Relaxed structures from a DFT study of interstitial H in amorphous In-Ga-Zn oxide (In:Ga:Zn = 4:1:1)

They can include metastable forms and reference structures, such as a clean host or a free molecule. Learned potentials proposed many of the starting structures, and made any amorphous part.

A periodic cell (Ga12HIn48O102Zn12, charge -1), relaxed in HSE06:
175
Lattice="13.1555 0 0 0 13.1555 0 0 0 13.1555" pbc="T T T"
O 1.155 0.585 0.23
O 4.904 3.368 0.23
In 3.601 7.301 0.157
In 7.132 6.859 0.424
In 8.887 3.709 0.528
O 9.618 11.093 0.614
O 2.394 5.604 0.746
In 6.007 1.644 0.812
O 2.473 11.477 0.834
Ga 11.47 1.49 0.872
O 9.655 1.737 1.073
In 3.022 0.398 1.162
O 12.115 5.259 1.198
In 10.514 6.643 1.199
O 0.722 8.218 1.201
In 0.413 11.941 1.302
O 11.653 12.867 1.253
O 5.362 10.936 1.437
O 7.432 0.146 1.582
In 3.608 4.13 1.603
O 8.847 7.916 1.616
O 7.379 3.018 1.835
In 0.682 6.241 1.93
In 3.587 9.968 1.916
O 6.472 5.904 2.097
O 3.868 7.921 2.119
O 9.722 4.712 2.162
O 2.741 2.331 2.258
O 12.089 2.458 2.326
O 4.789 0.54 2.429
In 10.428 11.463 2.517
O 12.333 10.675 2.591
Ga 11.67 4.246 2.691
O 1.293 0.052 2.942
In 8.583 1.478 2.898
In 6.295 12.064 2.885
O 11.783 7.271 2.957
In 0.01 8.879 3.148
O 0.658 4.396 3.154
In 0.833 2.228 3.263
In 7.768 4.807 3.253
O 8.498 10.89 3.296
O 3.866 5.066 3.443
In 5.133 6.916 3.399
O 2.033 10.108 3.384
O 6.3 8.685 3.514
In 8.346 8.691 3.49
O 1.565 7.109 3.747
O 10.123 0.013 3.846
In 3.824 1.615 3.985
O 7.338 0.363 4.273
O 8.677 6.479 4.331
O 8.383 3.075 4.427
O 5.327 11.113 4.449
O 11.184 4.659 4.47
O 5.371 2.788 4.566
In 2.097 5.163 4.59
In 1.653 11.906 4.576
In 10.762 6.862 4.69
O 10.078 8.888 4.719
O 6.24 5.568 4.787
Zn 8.62 12.134 4.813
O 2.266 2.771 4.991
In 2.432 8.683 4.962
In 11.712 0.325 5.143
O 12.85 2.002 5.084
O 3.14 0.135 5.243
O 4.469 8.025 5.289
Ga 5.822 9.441 5.277
O 0.14 8.838 5.379
O 12.902 11.84 5.387
Ga 5.08 4.326 5.539
Zn 9.527 4.108 5.566
In 6.965 1.935 5.68
O 7.464 8.547 5.784
Ga 7.337 6.654 5.885
In 12.502 3.854 6.048
O 0.625 5.421 5.971
O 2.688 10.604 5.962
In 4.517 12.043 6.202
O 3.638 5.199 6.303
In 9.248 9.306 6.567
Zn 12.668 10.277 6.562
O 8.737 11.414 6.558
Ga 1.918 2.001 6.656
O 8.383 5.353 6.737
O 11.336 6.723 6.701
In 0.282 7.247 6.811
O 2.369 7.726 6.816
O 5.784 0.506 6.924
O 6.024 3.539 6.986
Ga 4.133 6.984 6.989
O 5.62 10.42 6.955
O 11.049 0.343 7.093
O 8.371 1.365 7.089
O 10.702 3.687 7.058
O 6.025 6.807 7.319
O 0.842 3.307 7.55
O 1.314 0.509 7.571
O 10.979 9.912 7.638
O 3.347 2.52 7.767
Ga 2.431 10.476 7.786
Zn 10.474 11.763 7.751
In 7.581 12.734 7.782
Zn 10.019 2.049 7.865
In 10.017 5.831 8.038
O 0.672 10.428 8.145
O 8.962 7.954 8.177
O 3.556 11.959 8.201
Zn 12.684 0.491 8.251
In 5.226 1.951 8.411
In 2.884 4.463 8.447
In 7.137 4.58 8.445
H 12.154 1.965 8.823
O 3.697 6.408 8.786
Zn 7.046 7.777 8.81
O 0.442 7.198 8.863
O 3.408 9.338 8.871
In 5.082 10.609 9.076
O 9.081 11.974 9.231
In 2.472 0.276 9.34
Ga 0.25 3.09 9.322
O 9.027 4.519 9.26
O 6.505 12.192 9.443
O 6.715 2.79 9.497
O 11.884 12.33 9.496
In 10.398 8.746 9.551
In 2.231 7.848 9.706
O 6.715 9.467 9.672
O 9.821 1.601 9.774
O 1.331 4.627 9.844
O 6.827 6.104 9.9
O 11.973 4.042 10.019
O 10.551 6.65 9.966
O 4.273 1.067 10.093
Ga 10.312 13.037 10.148
O 4.152 4.045 10.218
In 12.509 6.035 10.171
In 0.09 10.768 10.156
O 1.133 1.729 10.304
Ga 7.845 10.84 10.286
In 4.916 5.93 10.641
O 12.076 9.166 10.562
O 1.677 12.033 10.612
Zn 8.04 2.219 10.702
O 9.27 9.805 10.917
Zn 10.887 2.821 11.005
Zn 9.021 5.395 10.962
O 1.5 9.242 11.156
O 4.614 11.221 11.181
Zn 5.615 13.013 11.19
O 3.013 6.706 11.342
In 3.971 2.544 11.642
O 9.199 3.419 11.733
In 1.725 5.106 11.883
In 2.688 10.789 11.929
O 7.269 11.512 11.947
O 10.2 12.996 11.928
O 0.187 6.489 11.957
O 7.091 1.145 12.09
Ga 0.779 1.816 12.128
O 12.129 2.144 12.421
O 2.079 3.146 12.462
In 12.958 8.606 12.471
O 5.344 6.403 12.619
In 5.774 10.207 12.682
O 12.939 10.833 12.679
Zn 11.256 11.639 12.743
O 4.403 0.758 12.776
O 7.179 8.739 12.776
O 8.799 5.809 12.855
In 9.192 9.216 12.949
O 10.97 8.16 13.035
O 3.844 9.315 12.961
In 8.446 12.876 12.993

A periodic cell (Ga12HIn48O102Zn12, charge +1), relaxed in r2SCAN:
175
Lattice="13.1555 0 0 0 13.1555 0 0 0 13.1555" pbc="T T T"
O 1.132 0.624 0.207
O 4.943 3.399 0.207
In 3.523 7.339 0.196
In 7.093 6.836 0.422
In 8.874 3.684 0.493
O 9.69 11.069 0.596
Ga 11.464 1.486 0.814
In 6.013 1.632 0.797
O 2.395 5.564 0.767
O 2.502 11.515 0.856
O 9.633 1.697 0.999
In 3.02 0.453 1.138
O 12.106 5.253 1.187
In 10.459 6.578 1.244
O 0.753 8.186 1.185
O 11.664 12.869 1.226
In 0.434 11.958 1.311
O 5.402 10.962 1.409
O 8.909 7.998 1.548
O 7.444 0.15 1.557
In 3.77 4.222 1.658
O 7.373 3.023 1.829
In 0.679 6.213 1.974
In 3.636 10.021 1.967
O 6.421 5.888 2.099
O 2.767 2.418 2.223
O 9.708 4.681 2.161
O 3.802 7.941 2.191
O 12.073 2.458 2.269
O 4.789 0.561 2.414
In 10.442 11.473 2.514
O 12.351 10.686 2.588
Ga 11.666 4.226 2.688
O 1.339 0.075 2.92
In 8.586 1.479 2.882
O 11.781 7.296 2.906
In 6.309 12.075 2.878
In 0.838 2.238 3.181
O 0.599 4.406 3.228
In 0.026 8.897 3.168
In 7.752 4.799 3.253
O 8.483 10.917 3.281
In 5.156 6.985 3.427
O 2.009 10.107 3.392
In 8.381 8.724 3.471
O 6.318 8.756 3.472
O 3.903 5.089 3.557
O 10.104 0.041 3.818
O 1.519 7.046 3.849
In 3.828 1.659 3.958
O 7.31 0.356 4.264
O 8.695 6.541 4.26
O 8.39 3.076 4.417
O 5.195 11.118 4.377
O 5.41 2.834 4.484
O 11.194 4.679 4.47
In 1.641 11.933 4.585
In 2.08 5.107 4.683
In 10.781 6.886 4.68
O 10.141 8.929 4.692
O 6.279 5.632 4.786
Zn 8.625 12.167 4.802
O 12.862 1.976 4.963
O 2.27 2.818 5.018
In 2.461 8.696 4.971
In 11.692 0.332 5.122
O 3.089 0.237 5.276
O 4.542 8.114 5.349
Ga 5.876 9.536 5.251
Ga 5.075 4.378 5.441
O 0.162 8.824 5.397
O 12.881 11.835 5.403
Zn 9.523 4.115 5.547
In 6.953 1.954 5.668
O 7.498 8.596 5.754
Ga 7.391 6.704 5.875
In 12.467 3.777 6.023
O 2.722 10.642 5.959
In 4.503 12.106 6.173
O 0.801 5.175 6.331
O 3.711 5.266 6.34
In 9.296 9.343 6.547
O 8.844 11.447 6.526
Ga 1.901 1.865 6.596
Zn 12.707 10.26 6.58
O 8.424 5.378 6.691
O 11.407 6.691 6.681
In 0.345 7.172 6.783
O 2.409 7.701 6.812
O 5.74 0.571 6.906
O 5.836 10.627 6.912
O 8.382 1.291 7.02
O 5.967 3.581 6.95
Ga 4.229 7.075 7.008
O 11.131 0.456 7.128
O 10.659 3.697 7.052
O 6.127 6.809 7.362
O 1.447 0.282 7.483
O 0.33 2.638 7.545
O 11.024 9.958 7.65
Zn 10.523 11.835 7.717
In 7.526 12.667 7.716
Zn 9.949 2.072 7.816
O 3.179 2.546 7.824
Ga 2.465 10.533 7.787
In 10.056 5.836 8.033
Zn 12.828 0.443 8.107
O 9.034 7.937 8.136
O 0.712 10.437 8.161
O 3.636 11.971 8.213
In 5.183 2.026 8.375
In 3.071 4.581 8.379
In 7.13 4.638 8.395
O 3.824 6.524 8.817
Zn 7.144 7.79 8.848
O 3.503 9.344 8.769
O 0.453 7.285 8.851
In 5.149 10.639 9.059
O 9.033 4.547 9.239
O 9.133 11.993 9.198
In 2.502 0.285 9.321
Ga 0.389 3.174 9.293
O 6.765 2.798 9.409
O 11.964 12.423 9.448
In 10.487 8.786 9.481
O 6.558 12.229 9.483
O 6.79 9.496 9.632
O 9.909 1.648 9.723
O 1.419 4.67 9.679
In 2.285 7.899 9.657
O 12.015 3.994 9.886
O 6.926 6.127 9.986
O 10.589 6.693 10.039
O 4.282 1.113 10.068
In 12.55 6.019 10.073
Ga 10.364 13.074 10.107
O 0.873 1.609 10.159
O 4.262 4.092 10.157
In 0.121 10.832 10.159
Ga 7.921 10.872 10.267
Zn 8.048 2.209 10.638
O 12.114 9.214 10.608
In 4.963 5.999 10.682
O 1.706 12.099 10.657
Zn 8.854 5.407 10.938
O 9.323 9.776 10.883
Zn 10.883 2.895 10.974
O 1.582 9.289 11.116
O 4.657 11.261 11.169
Zn 5.629 13.061 11.156
O 2.992 6.726 11.341
In 4.027 2.592 11.614
O 9.168 3.433 11.679
In 1.739 5.112 11.87
O 0.173 6.469 11.908
O 10.259 12.981 11.889
O 7.101 1.134 12.032
Ga 0.722 1.765 12.03
H 10.819 7.488 11.956
In 2.734 10.849 11.956
O 7.401 11.429 11.988
O 2.04 3.105 12.223
O 12.1 2.181 12.37
In 13.121 8.614 12.425
O 4.411 0.779 12.74
O 5.269 6.373 12.695
O 7.12 8.674 12.697
In 5.788 10.226 12.659
O 12.99 10.809 12.696
Zn 11.305 11.624 12.71
O 10.921 7.976 12.796
O 8.79 5.81 12.862
In 9.079 9.288 12.906
O 3.85 9.339 12.99
In 8.501 12.919 12.974

A periodic cell (Ga12HIn48O102Zn12, charge +1), relaxed in HSE06:
175
Lattice="13.1555 0 0 0 13.1555 0 0 0 13.1555" pbc="T T T"
O 1.154 0.614 0.191
O 4.897 3.395 0.228
In 3.602 7.307 0.162
In 7.125 6.85 0.422
In 8.887 3.696 0.502
O 9.681 11.078 0.603
O 2.397 5.584 0.746
Ga 11.464 1.496 0.827
In 6.008 1.652 0.79
O 2.49 11.503 0.834
O 9.643 1.722 1.034
In 3.021 0.436 1.131
O 12.122 5.297 1.207
O 0.692 8.2 1.198
O 11.668 12.879 1.231
In 10.475 6.601 1.27
In 0.43 11.962 1.302
O 5.36 10.952 1.432
O 7.433 0.154 1.552
O 8.934 8.008 1.56
In 3.678 4.179 1.653
O 7.376 3.028 1.808
In 3.594 9.983 1.924
In 0.703 6.236 1.969
O 9.716 4.703 2.146
O 6.462 5.916 2.094
O 3.829 7.919 2.139
O 2.741 2.381 2.243
O 12.102 2.485 2.25
O 4.786 0.58 2.393
In 10.448 11.483 2.516
O 12.351 10.697 2.595
Ga 11.693 4.244 2.684
O 1.317 0.063 2.916
In 8.576 1.486 2.877
O 11.758 7.318 2.937
In 6.271 12.107 2.865
In 0.826 2.226 3.208
O 0.635 4.407 3.2
In 7.762 4.81 3.24
In 0.005 8.902 3.168
O 8.529 10.902 3.285
In 5.152 6.962 3.405
O 2.02 10.095 3.384
O 3.883 5.078 3.516
O 6.33 8.712 3.48
In 8.381 8.725 3.475
O 10.112 0.036 3.831
O 1.53 7.059 3.825
In 3.816 1.636 3.968
O 7.318 0.375 4.245
O 8.696 6.515 4.28
O 8.372 3.089 4.404
O 5.315 11.129 4.419
O 5.373 2.806 4.537
O 11.195 4.693 4.453
In 1.656 11.921 4.57
In 2.088 5.116 4.653
In 10.77 6.889 4.695
O 10.113 8.911 4.722
O 6.268 5.609 4.773
Zn 8.606 12.158 4.794
O 12.801 2.008 4.955
O 2.249 2.772 5.021
In 2.447 8.694 4.968
In 11.696 0.333 5.122
O 3.163 0.134 5.197
Ga 5.862 9.492 5.249
O 4.509 8.08 5.291
O 0.157 8.816 5.398
O 12.909 11.865 5.417
Zn 9.513 4.13 5.537
Ga 5.091 4.364 5.477
In 6.956 1.943 5.66
O 7.496 8.586 5.751
Ga 7.372 6.694 5.862
In 12.45 3.808 6.012
O 2.7 10.621 5.958
O 0.776 5.21 6.242
In 4.53 12.067 6.185
O 3.707 5.249 6.337
O 8.773 11.457 6.548
In 9.264 9.357 6.551
Zn 12.699 10.263 6.569
Ga 1.872 1.967 6.658
O 8.407 5.387 6.711
O 11.411 6.678 6.684
In 0.351 7.17 6.779
O 2.411 7.704 6.804
O 5.768 0.551 6.924
O 5.703 10.491 6.932
O 8.404 1.319 7.005
O 5.993 3.571 6.968
O 10.655 3.701 7.029
Ga 4.215 7.063 6.976
O 11.151 0.421 7.132
O 6.095 6.845 7.32
O 1.471 0.359 7.501
O 0.361 2.751 7.545
O 10.997 9.969 7.64
Zn 10.466 11.83 7.716
Zn 9.986 2.074 7.818
O 3.222 2.594 7.815
Ga 2.455 10.532 7.784
In 7.564 12.748 7.777
In 10.036 5.878 8.027
Zn 12.849 0.283 8.086
O 9.03 7.961 8.139
O 0.695 10.518 8.153
O 3.627 11.968 8.212
In 5.189 2.015 8.374
In 3.109 4.591 8.413
In 7.182 4.578 8.404
O 3.833 6.529 8.811
O 0.481 7.259 8.842
Zn 7.119 7.79 8.804
O 3.441 9.369 8.832
In 5.132 10.613 9.055
O 9.076 4.554 9.24
O 9.125 12.011 9.226
In 2.509 0.265 9.338
Ga 0.414 3.181 9.314
O 6.806 2.736 9.381
In 10.473 8.806 9.486
O 6.548 12.202 9.471
O 11.963 12.399 9.489
O 6.77 9.481 9.644
O 9.936 1.646 9.725
O 1.459 4.667 9.694
In 2.287 7.881 9.681
O 12.06 4.009 9.931
O 6.928 6.098 9.924
O 10.603 6.715 10.007
O 4.27 1.126 10.064
In 12.547 6.038 10.07
Ga 10.374 13.077 10.125
O 0.911 1.624 10.178
O 4.309 4.078 10.164
In 0.125 10.81 10.168
Ga 7.894 10.857 10.274
O 12.111 9.205 10.597
O 1.71 12.071 10.647
Zn 8.061 2.2 10.666
In 4.989 5.988 10.652
Zn 8.863 5.404 10.939
O 9.305 9.772 10.891
Zn 10.894 2.903 10.979
O 1.567 9.272 11.135
O 4.656 11.252 11.179
Zn 5.614 13.056 11.155
O 3.024 6.705 11.335
In 4.01 2.597 11.621
O 9.175 3.433 11.695
In 1.733 5.129 11.866
O 0.184 6.488 11.886
In 2.737 10.828 11.94
O 10.226 12.994 11.902
O 7.094 1.129 12.044
Ga 0.729 1.779 12.043
H 10.807 7.494 11.964
O 7.377 11.433 11.987
O 2.039 3.131 12.235
O 12.106 2.169 12.38
In 13.106 8.624 12.432
O 5.338 6.389 12.637
O 4.405 0.796 12.739
In 5.779 10.238 12.685
O 12.966 10.812 12.697
Zn 11.291 11.65 12.725
O 10.912 7.981 12.799
O 7.127 8.71 12.762
O 8.794 5.817 12.855
In 9.086 9.298 12.921
O 3.851 9.321 12.969
In 8.475 12.902 12.976

A periodic cell (Ga12HIn48O102Zn12, charge +1), relaxed in r2SCAN:
175
Lattice="13.1555 0 0 0 13.1555 0 0 0 13.1555" pbc="T T T"
O 1.141 0.604 0.181
O 4.917 3.407 0.185
In 3.569 7.293 0.198
In 7.158 6.895 0.434
In 8.87 3.729 0.489
O 9.598 11.127 0.624
Ga 11.441 1.509 0.809
In 6.006 1.659 0.801
O 2.398 5.54 0.782
O 2.474 11.476 0.815
O 9.617 1.727 1.01
In 3.026 0.415 1.125
O 12.155 5.257 1.184
In 10.537 6.64 1.158
O 0.788 8.184 1.204
O 11.651 12.895 1.237
In 0.416 11.971 1.277
O 5.379 10.971 1.402
O 7.421 0.174 1.568
O 8.865 7.938 1.597
In 3.752 4.183 1.669
O 7.365 3.056 1.818
In 3.62 9.994 1.93
In 0.704 6.215 2.02
O 9.731 4.724 2.141
O 6.424 5.899 2.074
O 2.753 2.385 2.22
O 3.768 7.916 2.193
O 12.059 2.471 2.269
O 4.774 0.549 2.414
In 10.406 11.497 2.529
O 12.325 10.71 2.553
Ga 11.643 4.247 2.667
O 1.338 0.055 2.906
In 8.568 1.505 2.884
O 11.819 7.28 2.929
In 6.304 12.071 2.877
In 0 8.921 3.109
In 0.82 2.221 3.167
O 0.618 4.381 3.248
In 7.775 4.841 3.232
O 8.456 10.932 3.316
In 5.156 6.969 3.406
O 6.291 8.76 3.442
O 1.996 10.103 3.371
In 8.364 8.73 3.482
O 3.924 5.051 3.561
O 10.086 0.05 3.843
O 1.549 6.981 3.907
In 3.81 1.622 3.965
O 7.294 0.38 4.261
O 8.705 6.54 4.303
O 8.374 3.105 4.402
O 5.202 11.131 4.393
O 5.38 2.817 4.49
O 11.203 4.679 4.462
In 1.623 11.917 4.578
In 2.102 5.044 4.689
In 10.789 6.914 4.678
O 10.139 8.963 4.713
O 6.286 5.629 4.777
Zn 8.588 12.192 4.833
In 2.459 8.668 4.916
O 12.878 1.946 4.975
O 2.268 2.782 5.027
In 11.664 0.336 5.155
Ga 5.829 9.502 5.227
O 3.073 0.203 5.298
O 4.511 8.065 5.292
Ga 5.072 4.385 5.418
O 0.143 8.789 5.35
O 12.852 11.821 5.389
Zn 9.523 4.132 5.523
In 6.933 1.973 5.656
O 7.486 8.606 5.709
Ga 7.382 6.707 5.879
In 12.478 3.769 5.998
O 2.647 10.601 5.96
In 4.499 12.076 6.198
O 3.708 5.273 6.337
O 0.845 5.121 6.369
Zn 12.53 10.204 6.403
Ga 1.877 1.818 6.594
In 9.239 9.388 6.553
O 8.78 11.493 6.573
O 8.401 5.37 6.706
O 11.443 6.684 6.665
In 0.387 7.12 6.724
O 2.418 7.788 6.832
O 5.75 0.556 6.913
O 5.649 10.454 6.912
O 8.429 1.375 6.961
O 5.931 3.587 6.957
O 10.673 3.734 7.029
Ga 4.218 7.084 7.004
O 11.126 0.471 7.162
O 6.102 6.869 7.334
O 1.4 0.241 7.491
O 0.299 2.613 7.561
O 11.003 9.991 7.623
Zn 10.514 11.857 7.745
Zn 9.961 2.142 7.842
O 3.15 2.509 7.827
Ga 2.505 10.372 7.769
In 7.592 12.832 7.795
In 10.065 5.814 7.996
O 9.013 7.972 8.12
Zn 12.806 0.553 8.176
O 0.67 10.184 8.204
O 3.576 11.887 8.208
In 5.158 2.023 8.384
In 3.104 4.56 8.361
In 7.169 4.564 8.396
H 0.47 9.257 8.486
O 3.831 6.504 8.823
O 0.488 7.377 8.809
Zn 7.125 7.787 8.826
O 3.479 9.306 8.902
In 5.159 10.607 9.06
O 9.069 4.5 9.232
O 9.135 12.079 9.226
In 2.498 0.248 9.299
O 6.865 2.657 9.307
Ga 0.411 3.217 9.293
O 6.54 12.223 9.442
In 10.425 8.779 9.524
O 11.978 12.434 9.482
O 6.832 9.502 9.637
O 9.976 1.688 9.724
O 1.467 4.69 9.67
In 2.314 7.821 9.783
O 12.06 4.064 9.901
O 6.947 6.092 9.927
O 10.561 6.672 9.926
O 4.272 1.068 10.061
O 0.843 1.605 10.134
O 4.37 4.015 10.088
In 12.535 6.122 10.057
Ga 10.387 13.119 10.142
Ga 7.922 10.909 10.275
In 0.036 10.907 10.377
O 12.171 9.145 10.478
O 1.727 12.055 10.642
Zn 8.076 2.242 10.667
In 5.008 5.941 10.675
Zn 8.93 5.436 10.913
O 9.381 9.91 10.909
Zn 10.919 2.955 10.97
O 1.546 9.237 11.202
O 4.674 11.224 11.159
Zn 5.664 13.026 11.177
O 3.034 6.619 11.376
In 4.03 2.56 11.595
O 9.202 3.449 11.685
In 1.692 5.077 11.907
O 0.195 6.475 11.879
In 2.774 10.779 11.929
O 7.315 11.557 11.935
O 10.243 13.054 11.92
O 7.095 1.201 12.048
Ga 0.714 1.749 12.011
O 2.045 3.076 12.19
O 12.11 2.199 12.374
In 13.002 8.577 12.465
O 12.904 10.854 12.624
O 4.423 0.765 12.74
O 5.351 6.429 12.655
O 7.231 8.731 12.677
In 5.837 10.216 12.668
O 8.818 5.832 12.831
Zn 11.214 11.653 12.766
In 9.228 9.243 12.927
O 11.014 8.179 13.011
O 3.906 9.294 12.977
In 8.472 12.957 12.983

A periodic cell (Ga12HIn48O102Zn12, charge +1), relaxed in HSE06:
175
Lattice="13.1555 0 0 0 13.1555 0 0 0 13.1555" pbc="T T T"
O 1.163 0.599 0.158
O 4.873 3.396 0.213
In 3.63 7.269 0.18
In 7.182 6.905 0.441
In 8.88 3.739 0.494
O 9.601 11.13 0.621
Ga 11.441 1.522 0.819
In 6.003 1.673 0.791
O 2.402 5.554 0.765
O 2.465 11.473 0.799
O 9.627 1.752 1.041
In 3.027 0.41 1.116
O 12.165 5.297 1.206
In 10.552 6.665 1.18
O 0.746 8.193 1.217
O 11.656 12.907 1.231
In 0.414 11.984 1.265
O 5.347 10.952 1.427
O 7.413 0.177 1.561
O 8.888 7.943 1.609
In 3.678 4.153 1.674
O 7.369 3.059 1.8
In 3.581 9.963 1.894
In 0.725 6.23 2.02
O 9.737 4.735 2.129
O 6.457 5.923 2.078
O 2.732 2.355 2.243
O 12.088 2.499 2.248
O 3.803 7.901 2.155
O 4.772 0.566 2.393
O 12.328 10.72 2.545
In 10.416 11.509 2.52
Ga 11.65 4.26 2.66
O 1.31 0.048 2.9
In 8.56 1.514 2.877
In 6.272 12.099 2.865
O 11.805 7.301 2.951
In 13.136 8.929 3.107
In 0.81 2.217 3.193
O 0.66 4.382 3.226
In 7.781 4.846 3.222
O 8.505 10.916 3.307
In 5.155 6.951 3.398
O 2.008 10.087 3.364
O 3.915 5.035 3.539
O 6.312 8.715 3.464
In 8.37 8.732 3.483
O 10.107 0.043 3.848
O 1.573 6.98 3.887
In 3.803 1.602 3.973
O 7.31 0.393 4.241
O 8.711 6.508 4.322
O 8.358 3.112 4.394
O 11.205 4.69 4.447
O 5.331 11.139 4.44
O 5.35 2.79 4.542
In 1.64 11.902 4.555
In 2.11 5.046 4.675
In 10.784 6.912 4.686
O 10.119 8.938 4.73
O 6.279 5.611 4.772
Zn 8.586 12.181 4.811
In 2.446 8.657 4.915
O 12.818 1.98 4.963
O 2.25 2.739 5.04
O 3.143 0.1 5.206
In 11.682 0.328 5.153
Ga 5.838 9.471 5.234
O 4.492 8.052 5.263
O 0.14 8.772 5.345
O 12.882 11.832 5.389
Zn 9.506 4.159 5.511
Ga 5.085 4.371 5.45
In 6.937 1.956 5.652
O 7.493 8.598 5.721
Ga 7.369 6.701 5.871
In 12.45 3.791 5.992
O 2.634 10.576 5.952
In 4.519 12.045 6.202
O 0.818 5.136 6.307
O 3.709 5.258 6.341
Zn 12.548 10.206 6.398
In 9.236 9.392 6.553
O 8.751 11.491 6.569
Ga 1.848 1.919 6.661
O 8.388 5.383 6.728
O 11.444 6.665 6.664
In 0.388 7.114 6.73
O 2.416 7.778 6.824
O 5.756 0.54 6.923
O 5.582 10.389 6.936
O 8.412 1.366 6.974
O 5.959 3.577 6.973
O 10.655 3.734 7.012
Ga 4.209 7.077 6.986
O 11.145 0.455 7.155
O 6.081 6.893 7.306
O 1.427 0.311 7.501
O 0.291 2.669 7.573
O 10.998 10.004 7.606
Zn 10.485 11.859 7.739
Zn 9.968 2.127 7.825
O 3.183 2.563 7.828
Ga 2.512 10.351 7.758
In 7.59 12.827 7.804
In 10.05 5.839 7.992
O 9.019 7.997 8.124
Zn 12.814 0.533 8.189
O 0.676 10.18 8.199
O 3.566 11.874 8.201
In 5.17 2.009 8.377
In 7.197 4.536 8.409
In 3.145 4.576 8.402
H 0.474 9.262 8.488
O 3.839 6.515 8.825
O 0.501 7.36 8.812
Zn 7.116 7.792 8.796
O 3.45 9.311 8.935
In 5.143 10.591 9.07
O 9.089 4.516 9.236
O 9.126 12.073 9.232
In 2.507 0.225 9.305
O 6.854 2.655 9.326
Ga 0.425 3.231 9.316
O 6.532 12.203 9.433
In 10.423 8.792 9.524
O 11.978 12.438 9.505
O 6.808 9.491 9.647
O 9.982 1.685 9.718
O 1.494 4.691 9.672
In 2.308 7.819 9.799
O 12.091 4.079 9.945
O 6.941 6.082 9.888
O 10.578 6.692 9.899
O 4.255 1.086 10.05
O 0.855 1.611 10.138
O 4.379 4.03 10.128
In 12.53 6.135 10.063
Ga 10.377 13.117 10.142
Ga 7.901 10.891 10.279
In 0.033 10.907 10.383
O 12.162 9.161 10.474
O 1.729 12.032 10.625
Zn 8.075 2.237 10.683
In 5.028 5.95 10.663
Zn 8.928 5.436 10.919
O 9.355 9.886 10.908
Zn 10.916 2.955 10.969
O 1.532 9.231 11.216
O 4.665 11.216 11.171
Zn 5.649 13.022 11.173
O 3.058 6.621 11.373
In 4.016 2.568 11.603
O 9.2 3.449 11.697
In 1.703 5.098 11.896
O 0.213 6.492 11.862
In 2.767 10.765 11.919
O 7.295 11.547 11.935
O 10.202 13.054 11.915
Ga 0.714 1.761 12.015
O 7.089 1.19 12.057
O 2.035 3.099 12.181
O 12.108 2.184 12.376
In 12.991 8.586 12.468
O 5.399 6.442 12.624
O 12.891 10.866 12.617
O 4.416 0.781 12.735
O 7.233 8.761 12.741
In 5.824 10.223 12.691
O 8.815 5.835 12.831
Zn 11.208 11.683 12.769
In 9.233 9.251 12.934
O 11.008 8.181 13.006
O 3.901 9.282 12.964
In 8.447 12.933 12.981
